Relaxed structures from a DFT study of As on Si's site at the double Shockley stacking fault (6,2) on (0001) in SiC (P63mc); 4H polytype

They can include metastable forms, forms that only their symmetry keeps from distorting, and reference structures, such as a clean host or a free molecule. Many lattices were held, and may come from another functional. Learned potentials proposed many of the starting structures, and made any amorphous part.

A periodic cell with the fault and a point defect at one site (1 As, 144 C and 143 Si atoms, charge +1), relaxed in r2SCAN:
288
Lattice="9.2277 -5.3276 0 0 10.6552 0 -1.538 0.8879 30.1994" pbc="T T T"
Si 4.615 -2.664 0.013
Si 7.691 -2.664 0.013
Si 0.001 0 0.013
Si 3.077 0 0.013
Si 6.153 0 0.012
Si 1.539 2.664 0.012
Si 4.615 2.664 0.013
Si 7.691 2.664 0.013
Si 0.001 5.328 0.012
Si 3.077 5.327 0.012
Si 6.153 5.328 0.012
Si 1.539 7.991 0.013
C 4.615 -2.665 1.895
C 7.691 -2.665 1.895
C 0.001 -0.001 1.895
C 3.077 -0.001 1.895
C 6.153 -0.001 1.895
C 1.539 2.663 1.895
C 4.616 2.663 1.895
C 7.691 2.663 1.895
C 0.002 5.327 1.895
C 3.077 5.327 1.895
C 6.153 5.327 1.895
C 1.54 7.991 1.895
Si 7.691 -4.44 2.528
Si 3.077 -1.777 2.528
Si 6.153 -1.777 2.528
Si 1.539 0.887 2.528
Si 4.615 0.887 2.528
Si 7.691 0.887 2.528
Si 0.001 3.551 2.528
Si 3.078 3.551 2.528
Si 6.154 3.551 2.528
Si 1.54 6.215 2.528
Si 4.615 6.215 2.528
Si 0.002 8.879 2.528
C 7.691 -4.441 4.418
C 3.077 -1.777 4.418
C 6.153 -1.777 4.418
C 1.539 0.887 4.418
C 4.615 0.887 4.418
C 7.691 0.887 4.418
C 0.001 3.551 4.418
C 3.077 3.551 4.418
C 6.153 3.551 4.418
C 1.539 6.214 4.418
C 4.615 6.214 4.418
C 0.001 8.878 4.419
Si 4.615 -2.665 5.042
Si 7.691 -2.665 5.042
Si 0.001 -0.001 5.042
Si 3.077 -0.001 5.042
Si 6.153 -0.001 5.042
Si 1.539 2.663 5.042
Si 4.615 2.663 5.042
Si 7.691 2.663 5.042
Si 0.001 5.327 5.042
Si 3.077 5.327 5.042
Si 6.153 5.327 5.042
Si 1.539 7.99 5.042
C 4.614 -2.665 6.928
C 7.69 -2.665 6.929
C 0 -0.001 6.929
C 3.076 -0.001 6.929
C 6.152 -0.001 6.929
C 1.538 2.663 6.929
C 4.614 2.663 6.929
C 7.69 2.663 6.929
C 0 5.327 6.929
C 3.076 5.327 6.928
C 6.152 5.327 6.929
C 1.538 7.99 6.929
Si 6.152 -3.553 7.558
Si 1.538 -0.889 7.557
Si 4.614 -0.889 7.557
Si 7.69 -0.889 7.558
Si 0 1.775 7.557
Si 3.076 1.775 7.557
Si 6.152 1.775 7.558
Si 1.538 4.439 7.558
Si 4.614 4.439 7.558
Si 7.69 4.439 7.557
Si 0 7.103 7.558
Si 3.076 7.103 7.558
C 6.152 -3.553 9.452
C 1.538 -0.889 9.452
C 4.614 -0.889 9.452
C 7.69 -0.889 9.452
C 0 1.775 9.452
C 3.076 1.775 9.452
C 6.151 1.775 9.452
C 1.538 4.439 9.452
C 4.614 4.439 9.452
C 7.689 4.439 9.452
C 0 7.103 9.452
C 3.076 7.103 9.452
Si 4.614 -2.665 10.072
Si 7.69 -2.665 10.072
Si 0 -0.001 10.072
Si 3.076 -0.001 10.072
Si 6.152 -0.001 10.072
Si 1.538 2.663 10.072
Si 4.614 2.663 10.072
Si 7.689 2.663 10.072
Si 0 5.327 10.072
Si 3.076 5.327 10.072
Si 6.152 5.327 10.072
Si 1.538 7.991 10.072
C 4.614 -2.665 11.964
C 7.69 -2.665 11.963
C 0 -0.001 11.963
C 3.076 -0.001 11.963
C 6.152 -0.001 11.964
C 1.538 2.663 11.963
C 4.613 2.663 11.964
C 7.689 2.663 11.964
C 0 5.327 11.964
C 3.076 5.327 11.964
C 6.151 5.327 11.964
C 1.538 7.991 11.964
Si 3.076 -1.777 12.583
Si 6.152 -1.777 12.584
Si 1.538 0.887 12.582
Si 4.614 0.887 12.583
Si 7.69 0.887 12.584
Si 0 3.551 12.583
Si 3.076 3.551 12.583
Si 6.151 3.551 12.584
Si 1.538 6.215 12.584
Si 4.614 6.215 12.584
Si 7.689 6.215 12.583
Si 0 8.878 12.583
C 7.689 -4.44 14.478
C 3.077 -1.777 14.478
C 6.152 -1.777 14.478
C 1.538 0.888 14.477
C 4.615 0.887 14.478
C 7.69 0.888 14.478
C 0 3.552 14.478
C 3.076 3.552 14.478
C 6.151 3.551 14.478
C 1.538 6.216 14.478
C 4.614 6.215 14.478
C 0 8.879 14.478
Si 6.151 -3.552 15.097
Si 4.615 -0.889 15.094
Si 7.69 -0.888 15.097
Si -0.001 1.776 15.091
Si 3.077 1.776 15.091
Si 6.152 1.776 15.097
Si 1.538 4.441 15.094
Si 4.614 4.44 15.097
Si 7.688 4.438 15.094
Si 0 7.103 15.097
Si 3.076 7.103 15.097
Si 1.538 9.766 15.092
C 6.152 -3.552 16.992
C 1.538 -0.889 16.991
C 4.617 -0.89 16.991
C 7.69 -0.888 16.992
C 0 1.776 16.991
C 3.077 1.776 16.991
C 6.152 1.776 16.992
C 1.538 4.443 16.991
C 4.614 4.439 16.992
C 7.687 4.438 16.991
C 0 7.103 16.992
C 3.076 7.103 16.992
Si 7.687 -2.662 17.612
Si 3.081 -0.003 17.585
Si 6.154 0.001 17.613
Si 1.538 2.669 17.585
Si 4.617 2.666 17.613
Si 7.69 2.661 17.613
Si -0.002 5.329 17.613
Si 3.078 5.329 17.613
Si 6.15 5.328 17.613
Si 1.538 7.987 17.613
Si 4.614 7.989 17.613
Si -0.005 10.652 17.585
C 4.616 -2.665 19.505
C 7.689 -2.663 19.506
C 3.111 -0.02 19.493
C 6.154 -0.002 19.505
C 1.537 2.704 19.492
C 4.615 2.664 19.507
C 7.687 2.663 19.505
C 0 5.331 19.505
C 3.076 5.33 19.505
C 6.15 5.326 19.505
C 1.538 7.991 19.507
C -0.035 10.636 19.492
Si 6.149 -1.775 20.138
As 1.538 0.888 20.135
Si 4.641 0.898 20.143
Si 7.69 0.888 20.137
Si -0.023 3.57 20.143
Si 3.098 3.57 20.143
Si 6.154 3.553 20.139
Si 1.538 6.213 20.139
Si 4.614 6.216 20.137
Si 7.663 6.226 20.143
Si -0.004 8.851 20.143
Si 3.081 8.851 20.143
C 7.689 -4.439 22.022
C 3.076 -1.776 22.022
C 6.151 -1.775 22.022
C 4.614 0.889 22.022
C 7.69 0.888 22.021
C -0.001 3.553 22.022
C 3.076 3.553 22.022
C 6.152 3.553 22.022
C 1.538 6.215 22.022
C 4.614 6.216 22.021
C 0 8.879 22.022
C 1.538 0.888 22.063
Si 6.147 -3.549 22.662
Si 4.616 -0.888 22.663
Si 7.685 -0.885 22.662
Si -0.023 1.789 22.674
Si 3.098 1.789 22.675
Si 6.156 1.778 22.662
Si 1.538 4.443 22.662
Si 4.617 4.443 22.662
Si 7.687 4.439 22.662
Si -0.001 7.099 22.662
Si 3.076 7.099 22.662
Si 1.538 9.742 22.675
C 6.152 -3.551 24.547
C 4.614 -0.887 24.548
C 7.69 -0.887 24.548
C 6.152 1.776 24.548
C 1.538 4.44 24.548
C 4.614 4.44 24.548
C 7.69 4.441 24.548
C 0 7.104 24.548
C 3.076 7.104 24.548
C 1.538 -0.887 24.551
C 0 1.777 24.551
C 3.076 1.777 24.551
Si 3.079 -1.777 25.182
Si 6.153 -1.776 25.18
Si 1.538 0.889 25.183
Si 4.617 0.887 25.182
Si 7.69 0.888 25.18
Si 0 3.555 25.182
Si 3.076 3.555 25.182
Si 6.152 3.552 25.18
Si 1.538 6.217 25.18
Si 4.614 6.216 25.18
Si 7.687 6.215 25.182
Si -0.002 8.879 25.182
C 7.69 -4.439 27.06
C 3.076 -1.776 27.06
C 6.152 -1.775 27.059
C 1.539 0.889 27.06
C 4.615 0.889 27.06
C 7.69 0.888 27.059
C 0.001 3.552 27.06
C 3.077 3.552 27.06
C 6.153 3.552 27.059
C 1.539 6.216 27.059
C 4.615 6.216 27.059
C 0.001 8.88 27.06
Si 4.615 -2.664 27.697
Si 7.69 -2.663 27.697
Si 0 0 27.697
Si 3.077 0 27.697
Si 6.153 0 27.697
Si 1.539 2.665 27.697
Si 4.615 2.665 27.697
Si 7.69 2.664 27.697
Si 0.001 5.329 27.697
Si 3.077 5.329 27.697
Si 6.152 5.328 27.697
Si 1.539 7.991 27.697
C 4.615 -2.664 29.583
C 7.691 -2.664 29.584
C 0.001 0 29.584
C 3.077 0 29.584
C 6.153 0 29.584
C 1.539 2.664 29.584
C 4.615 2.664 29.584
C 7.691 2.664 29.583
C 0.001 5.328 29.583
C 3.077 5.328 29.583
C 6.153 5.327 29.583
C 1.539 7.991 29.584

A periodic cell with the fault and a point defect at one site (1 As, 144 C and 143 Si atoms, charge +1), relaxed in r2SCAN:
288
Lattice="9.2277 -5.3276 0 0 10.6552 0 -1.538 0.8879 30.1994" pbc="T T T"
Si 7.688 -2.662 -0.002
Si 6.155 0.001 -0.002
Si 9.227 0.002 -0.002
Si 4.618 2.666 -0.002
Si 7.69 2.661 -0.002
Si 3.079 5.33 -0.002
Si 6.15 5.329 -0.002
Si 1.539 7.988 -0.002
Si 4.615 7.989 -0.002
C 4.618 -2.665 1.89
C 7.691 -2.664 1.892
C 3.112 -0.02 1.875
C 6.156 -0.002 1.89
C 1.539 2.704 1.875
C 4.616 2.664 1.892
C 7.688 2.663 1.89
C 0.002 5.33 1.89
C 3.077 5.33 1.89
C 6.151 5.325 1.89
C 1.539 7.991 1.892
C -0.033 10.635 1.875
Si 6.152 -1.775 2.529
As 1.539 0.888 2.524
Si 4.642 0.897 2.533
Si 7.691 0.888 2.527
Si -0.02 3.57 2.533
Si 3.099 3.57 2.533
Si 6.155 3.553 2.529
Si 1.539 6.214 2.529
Si 4.615 6.215 2.527
Si 7.664 6.225 2.533
Si -0.004 8.851 2.533
Si 3.082 8.851 2.533
C 7.69 -4.439 4.418
C 3.077 -1.777 4.418
C 6.153 -1.776 4.418
C 4.616 0.888 4.418
C 7.691 0.888 4.417
C 0 3.552 4.418
C 3.079 3.552 4.418
C 6.153 3.551 4.418
C 1.539 6.216 4.418
C 4.615 6.215 4.417
C 0.002 8.878 4.418
C 1.539 0.888 4.46
Si 4.619 -2.667 5.052
Si 7.689 -2.663 5.054
Si 3.1 -0.014 5.064
Si 6.157 -0.002 5.052
Si 1.539 2.691 5.064
Si 4.618 2.665 5.054
Si 7.687 2.661 5.051
Si 0.001 5.332 5.051
Si 3.078 5.332 5.051
Si 6.149 5.326 5.051
Si 1.539 7.988 5.054
Si -0.022 10.642 5.064
C 4.614 -2.664 6.93
C 7.69 -2.664 6.931
C 0.001 0 6.934
C 3.076 0 6.934
C 6.152 0 6.93
C 1.538 2.664 6.933
C 4.614 2.664 6.931
C 7.69 2.664 6.93
C 0 5.328 6.93
C 3.076 5.328 6.93
C 6.152 5.328 6.93
C 1.538 7.992 6.931
Si 6.152 -3.552 7.57
Si 4.617 -0.89 7.572
Si 7.69 -0.887 7.569
Si -0.002 1.778 7.571
Si 3.079 1.777 7.572
Si 6.153 1.776 7.57
Si 1.538 4.444 7.571
Si 4.614 4.44 7.57
Si 7.687 4.438 7.572
Si 0 7.103 7.569
Si 3.077 7.103 7.57
Si 1.538 9.765 7.572
C 6.152 -3.551 9.455
C 1.538 -0.887 9.456
C 4.614 -0.887 9.456
C 7.69 -0.887 9.455
C 0 1.776 9.455
C 3.076 1.776 9.456
C 6.152 1.777 9.455
C 1.538 4.44 9.456
C 4.614 4.44 9.455
C 7.69 4.44 9.456
C 0 7.104 9.455
C 3.076 7.104 9.455
Si 4.614 -2.664 10.086
Si 7.689 -2.663 10.086
Si 0 0 10.087
Si 3.076 0 10.087
Si 6.152 0.001 10.086
Si 1.538 2.664 10.086
Si 4.614 2.665 10.086
Si 7.69 2.664 10.086
Si 0 5.328 10.086
Si 3.076 5.328 10.086
Si 6.152 5.328 10.086
Si 1.538 7.991 10.086
C 4.614 -2.663 11.967
C 7.69 -2.663 11.967
C 0 0 11.967
C 3.076 0 11.967
C 6.152 0 11.967
C 1.538 2.664 11.967
C 4.614 2.664 11.967
C 7.69 2.664 11.967
C 0 5.328 11.967
C 3.076 5.328 11.967
C 6.152 5.328 11.967
C 1.538 7.992 11.967
Si 7.69 -4.439 12.598
Si 3.076 -1.776 12.598
Si 6.152 -1.775 12.598
Si 1.538 0.888 12.598
Si 4.614 0.888 12.598
Si 7.69 0.888 12.598
Si 0 3.552 12.598
Si 3.076 3.552 12.598
Si 6.152 3.552 12.598
Si 1.538 6.216 12.598
Si 4.614 6.216 12.598
Si 0 8.88 12.598
C 7.69 -4.439 14.481
C 3.076 -1.775 14.481
C 6.152 -1.775 14.481
C 1.538 0.889 14.481
C 4.614 0.888 14.481
C 7.69 0.888 14.481
C 0 3.552 14.481
C 3.076 3.552 14.481
C 6.152 3.552 14.481
C 1.538 6.216 14.481
C 4.614 6.216 14.481
C 0 8.88 14.481
Si 6.152 -3.551 15.109
Si 1.538 -0.887 15.109
Si 4.614 -0.887 15.109
Si 7.689 -0.888 15.109
Si 0 1.776 15.109
Si 3.076 1.776 15.109
Si 6.152 1.776 15.109
Si 1.538 4.44 15.109
Si 4.614 4.44 15.109
Si 7.69 4.44 15.109
Si 0 7.104 15.109
Si 3.076 7.104 15.109
C 6.152 -3.551 16.995
C 1.538 -0.887 16.995
C 4.614 -0.887 16.995
C 7.69 -0.888 16.995
C 0 1.776 16.995
C 3.076 1.776 16.995
C 6.152 1.776 16.995
C 1.538 4.44 16.995
C 4.614 4.44 16.995
C 7.69 4.44 16.995
C 0 7.104 16.995
C 3.076 7.104 16.995
Si 4.614 -2.663 17.62
Si 7.689 -2.663 17.621
Si 0 0.001 17.621
Si 3.076 0 17.62
Si 6.152 0 17.621
Si 1.538 2.664 17.621
Si 4.614 2.664 17.621
Si 7.69 2.664 17.62
Si 0 5.328 17.62
Si 3.076 5.328 17.621
Si 6.152 5.328 17.62
Si 1.538 7.992 17.621
C 4.613 -2.663 19.508
C 7.689 -2.663 19.509
C -0.001 0.001 19.508
C 3.075 0.001 19.508
C 6.151 0.001 19.508
C 1.537 2.665 19.508
C 4.613 2.665 19.508
C 7.689 2.665 19.508
C -0.001 5.328 19.508
C 3.075 5.328 19.508
C 6.151 5.328 19.508
C 1.537 7.992 19.508
Si 7.689 -4.439 20.132
Si 3.075 -1.775 20.132
Si 6.151 -1.775 20.132
Si 1.537 0.889 20.132
Si 4.613 0.889 20.132
Si 7.689 0.889 20.131
Si -0.001 3.553 20.132
Si 3.075 3.553 20.132
Si 6.151 3.553 20.131
Si 1.537 6.216 20.132
Si 4.613 6.216 20.131
Si -0.001 8.88 20.132
C 7.689 -4.439 22.021
C 3.075 -1.775 22.021
C 6.151 -1.775 22.021
C 1.537 0.889 22.021
C 4.613 0.889 22.021
C 7.689 0.889 22.02
C -0.001 3.553 22.021
C 3.075 3.553 22.021
C 6.151 3.553 22.021
C 1.537 6.217 22.021
C 4.613 6.217 22.021
C -0.001 8.88 22.021
Si 6.151 -3.551 22.647
Si 1.537 -0.887 22.647
Si 4.613 -0.887 22.647
Si 7.688 -0.887 22.647
Si -0.001 1.777 22.647
Si 3.075 1.777 22.647
Si 6.151 1.777 22.647
Si 1.537 4.441 22.647
Si 4.613 4.441 22.647
Si 7.689 4.441 22.647
Si -0.001 7.105 22.647
Si 3.075 7.104 22.647
C 6.151 -3.551 24.544
C 1.537 -0.887 24.544
C 4.613 -0.887 24.544
C 7.689 -0.887 24.544
C -0.001 1.777 24.544
C 3.075 1.777 24.544
C 6.151 1.777 24.544
C 1.537 4.441 24.544
C 4.613 4.441 24.544
C 7.689 4.441 24.544
C -0.001 7.104 24.544
C 3.075 7.105 24.544
Si 7.689 -4.439 25.161
Si 3.075 -1.775 25.162
Si 6.151 -1.775 25.161
Si 1.538 0.889 25.161
Si 4.614 0.889 25.162
Si 7.689 0.889 25.162
Si -0.001 3.553 25.161
Si 3.076 3.553 25.161
Si 6.151 3.552 25.162
Si 1.538 6.217 25.162
Si 4.613 6.217 25.162
Si -0.001 8.88 25.161
C 7.689 -4.439 27.055
C 3.077 -1.776 27.055
C 6.151 -1.775 27.055
C 1.539 0.888 27.055
C 4.615 0.889 27.055
C 7.689 0.889 27.055
C 0 3.553 27.055
C 3.076 3.553 27.055
C 6.152 3.552 27.055
C 1.538 6.217 27.055
C 4.613 6.216 27.055
C 0 8.88 27.055
Si 4.614 -2.663 27.68
Si 7.689 -2.662 27.674
Si 0 -0.001 27.674
Si 3.079 -0.001 27.676
Si 6.152 0.001 27.68
Si 1.539 2.665 27.674
Si 4.614 2.664 27.68
Si 7.69 2.665 27.68
Si 0 5.331 27.676
Si 3.076 5.329 27.68
Si 6.15 5.327 27.676
Si 1.539 7.992 27.68
C 4.615 -2.664 29.579
C 7.69 -2.663 29.578
C 0.001 -0.001 29.578
C 3.081 -0.002 29.578
C 6.153 0 29.579
C 1.54 2.665 29.578
C 4.614 2.664 29.579
C 7.691 2.665 29.579
C 0.001 5.332 29.578
C 3.076 5.328 29.579
C 6.149 5.326 29.578
C 1.539 7.992 29.579
Si 1.544 0.885 30.168
Si 0.001 3.558 30.168
Si 7.686 6.213 30.168

A periodic cell with the fault and a point defect at one site (1 As, 144 C and 143 Si atoms, charge +1), relaxed in r2SCAN:
288
Lattice="9.2277 -5.3276 0 0 10.6552 0 -1.538 0.8879 30.1994" pbc="T T T"
Si 4.612 -2.662 0.01
Si 7.668 -2.646 0.015
As 0.001 0 0.013
Si 3.104 0.012 0.015
Si 6.153 0 0.008
Si 7.687 2.635 0.015
Si 1.562 2.683 0.015
Si 4.617 2.666 0.01
Si 0.001 5.325 0.01
Si 3.077 5.328 0.009
Si 6.126 5.339 0.015
Si 1.543 7.963 0.015
C 4.615 -2.663 1.893
C 7.691 -2.663 1.894
C 0.002 0 1.937
C 3.079 0 1.894
C 6.154 0 1.892
C 1.54 2.665 1.894
C 4.616 2.664 1.893
C 7.691 2.663 1.894
C 0.002 5.327 1.893
C 3.078 5.328 1.892
C 6.153 5.328 1.894
C 1.54 7.991 1.894
Si 7.668 -4.426 2.548
Si 3.08 -1.777 2.535
Si 6.15 -1.773 2.534
Si 1.563 0.901 2.547
Si 4.62 0.89 2.534
Si 7.691 0.883 2.534
Si 0.002 3.554 2.535
Si 3.082 3.555 2.534
Si 6.151 3.551 2.534
Si 1.541 6.211 2.534
Si 4.611 6.218 2.534
Si 0.002 8.852 2.548
C 7.692 -4.44 4.423
C 3.078 -1.776 4.42
C 6.154 -1.776 4.419
C 1.54 0.888 4.423
C 4.616 0.887 4.419
C 7.692 0.888 4.42
C 0.002 3.552 4.42
C 3.078 3.551 4.419
C 6.154 3.551 4.419
C 1.54 6.215 4.419
C 4.616 6.215 4.419
C 0.002 8.879 4.423
Si 4.617 -2.664 5.051
Si 7.692 -2.661 5.054
Si 0.002 0 5.055
Si 3.081 -0.002 5.054
Si 6.154 0 5.052
Si 1.54 2.667 5.054
Si 4.615 2.663 5.052
Si 7.689 2.662 5.054
Si 0.002 5.328 5.052
Si 3.078 5.327 5.052
Si 6.151 5.326 5.054
Si 1.543 7.989 5.054
C 4.615 -2.663 6.93
C 7.691 -2.663 6.931
C 0.001 0 6.931
C 3.077 0 6.931
C 6.153 0 6.93
C 1.539 2.664 6.931
C 4.615 2.664 6.93
C 7.691 2.664 6.931
C 0.001 5.328 6.93
C 3.077 5.328 6.93
C 6.153 5.328 6.931
C 1.539 7.991 6.931
Si 6.152 -3.551 7.568
Si 1.54 -0.888 7.568
Si 4.616 -0.888 7.568
Si 7.691 -0.887 7.568
Si 0.001 1.777 7.568
Si 3.077 1.776 7.568
Si 6.152 1.776 7.568
Si 1.539 4.441 7.568
Si 4.614 4.44 7.568
Si 7.69 4.44 7.568
Si 0.001 7.103 7.568
Si 3.078 7.103 7.568
C 6.152 -3.551 9.455
C 1.539 -0.888 9.455
C 4.615 -0.888 9.455
C 7.69 -0.888 9.455
C 0.001 1.776 9.454
C 3.077 1.776 9.455
C 6.152 1.776 9.455
C 1.539 4.44 9.455
C 4.614 4.44 9.455
C 7.69 4.44 9.454
C 0.001 7.104 9.455
C 3.077 7.104 9.455
Si 4.615 -2.663 10.083
Si 7.69 -2.664 10.083
Si 0.001 0 10.083
Si 3.077 0 10.083
Si 6.152 0 10.083
Si 1.539 2.664 10.083
Si 4.615 2.664 10.083
Si 7.69 2.664 10.083
Si 0.001 5.328 10.083
Si 3.077 5.328 10.083
Si 6.153 5.328 10.083
Si 1.539 7.992 10.083
C 4.614 -2.664 11.966
C 7.69 -2.664 11.966
C 0.001 0 11.966
C 3.077 0 11.966
C 6.152 0 11.966
C 1.539 2.664 11.966
C 4.614 2.664 11.966
C 7.69 2.664 11.966
C 0.001 5.328 11.966
C 3.076 5.328 11.966
C 6.152 5.328 11.966
C 1.538 7.991 11.966
Si 7.69 -4.44 12.594
Si 3.076 -1.776 12.595
Si 6.152 -1.776 12.595
Si 1.538 0.888 12.594
Si 4.614 0.888 12.595
Si 7.69 0.888 12.595
Si 0.001 3.552 12.595
Si 3.077 3.552 12.595
Si 6.153 3.552 12.595
Si 1.538 6.216 12.595
Si 4.614 6.216 12.595
Si 0 8.88 12.594
C 7.69 -4.439 14.48
C 3.076 -1.775 14.48
C 6.152 -1.776 14.48
C 1.538 0.888 14.48
C 4.614 0.888 14.48
C 7.69 0.888 14.48
C 0 3.552 14.481
C 3.076 3.552 14.48
C 6.152 3.552 14.48
C 1.538 6.216 14.481
C 4.614 6.216 14.48
C 0 8.879 14.48
Si 6.152 -3.552 15.106
Si 1.538 -0.888 15.106
Si 4.614 -0.888 15.106
Si 7.69 -0.888 15.106
Si 0 1.776 15.106
Si 3.076 1.776 15.106
Si 6.152 1.776 15.106
Si 1.538 4.44 15.106
Si 4.614 4.44 15.106
Si 7.69 4.44 15.106
Si 0 7.104 15.106
Si 3.076 7.104 15.106
C 6.152 -3.552 16.994
C 1.538 -0.888 16.994
C 4.614 -0.888 16.994
C 7.69 -0.888 16.994
C 0 1.776 16.994
C 3.076 1.776 16.994
C 6.152 1.776 16.994
C 1.538 4.44 16.994
C 4.614 4.44 16.994
C 7.69 4.44 16.994
C 0 7.104 16.994
C 3.076 7.104 16.994
Si 4.614 -2.664 17.617
Si 7.69 -2.664 17.617
Si 0 0 17.617
Si 3.076 0 17.618
Si 6.152 0 17.617
Si 1.538 2.664 17.617
Si 4.614 2.664 17.617
Si 7.69 2.664 17.617
Si 0 5.328 17.618
Si 3.076 5.328 17.617
Si 6.152 5.328 17.617
Si 1.538 7.992 17.617
C 4.613 -2.663 19.507
C 7.689 -2.663 19.507
C -0.001 0.001 19.507
C 3.075 0.001 19.507
C 6.151 0.001 19.507
C 1.537 2.665 19.507
C 4.613 2.665 19.507
C 7.689 2.665 19.507
C -0.001 5.328 19.507
C 3.075 5.329 19.507
C 6.151 5.328 19.507
C 1.537 7.992 19.507
Si 7.689 -4.439 20.128
Si 3.075 -1.775 20.128
Si 6.151 -1.775 20.128
Si 1.537 0.889 20.129
Si 4.613 0.889 20.128
Si 7.689 0.889 20.128
Si -0.001 3.552 20.128
Si 3.075 3.553 20.128
Si 6.151 3.553 20.128
Si 1.537 6.216 20.128
Si 4.613 6.217 20.128
Si -0.001 8.88 20.129
C 7.688 -4.438 22.02
C 3.074 -1.775 22.019
C 6.15 -1.775 22.02
C 1.536 0.889 22.02
C 4.612 0.889 22.019
C 7.688 0.889 22.019
C -0.001 3.553 22.02
C 3.075 3.553 22.019
C 6.151 3.553 22.02
C 1.536 6.217 22.019
C 4.612 6.217 22.02
C -0.002 8.88 22.02
Si 6.15 -3.551 22.644
Si 1.537 -0.887 22.644
Si 4.612 -0.887 22.644
Si 7.688 -0.887 22.644
Si -0.002 1.777 22.644
Si 3.075 1.777 22.644
Si 6.15 1.777 22.644
Si 1.537 4.441 22.644
Si 4.612 4.441 22.644
Si 7.688 4.441 22.644
Si -0.002 7.104 22.644
Si 3.074 7.105 22.644
C 6.15 -3.55 24.544
C 1.537 -0.887 24.543
C 4.612 -0.886 24.542
C 7.688 -0.886 24.543
C -0.001 1.777 24.544
C 3.076 1.778 24.542
C 6.151 1.776 24.543
C 1.537 4.441 24.542
C 4.612 4.441 24.543
C 7.689 4.44 24.544
C -0.001 7.104 24.542
C 3.074 7.105 24.542
Si 7.689 -4.439 25.155
Si 3.075 -1.775 25.16
Si 6.149 -1.773 25.157
Si 1.539 0.89 25.157
Si 4.613 0.889 25.16
Si 7.689 0.889 25.16
Si 0 3.555 25.157
Si 3.075 3.553 25.16
Si 6.15 3.551 25.157
Si 1.537 6.217 25.16
Si 4.611 6.217 25.157
Si 0 8.878 25.157
C 7.69 -4.439 27.061
C 3.076 -1.775 27.054
C 6.15 -1.773 27.052
C 1.54 0.89 27.052
C 4.614 0.889 27.054
C 7.689 0.89 27.054
C 0.002 3.555 27.052
C 3.075 3.552 27.054
C 6.151 3.55 27.052
C 1.538 6.217 27.053
C 4.611 6.217 27.052
C 0.001 8.878 27.052
Si 4.613 -2.662 27.68
Si 7.69 -2.654 27.654
Si 0.007 -0.003 27.654
Si 3.078 0 27.679
Si 6.151 0.004 27.68
Si 1.539 2.666 27.68
Si 4.611 2.663 27.68
Si 7.69 2.663 27.68
Si 0 5.332 27.68
Si 3.073 5.327 27.679
Si 6.144 5.324 27.654
Si 1.54 7.991 27.68
C 4.614 -2.663 29.579
C 7.691 -2.627 29.568
C 0.033 -0.018 29.568
C 3.078 -0.001 29.577
C 6.153 0.002 29.578
C 1.539 2.665 29.58
C 4.612 2.664 29.578
C 7.69 2.663 29.579
C 0 5.331 29.578
C 3.075 5.327 29.578
C 6.121 5.31 29.568
C 1.541 7.991 29.578
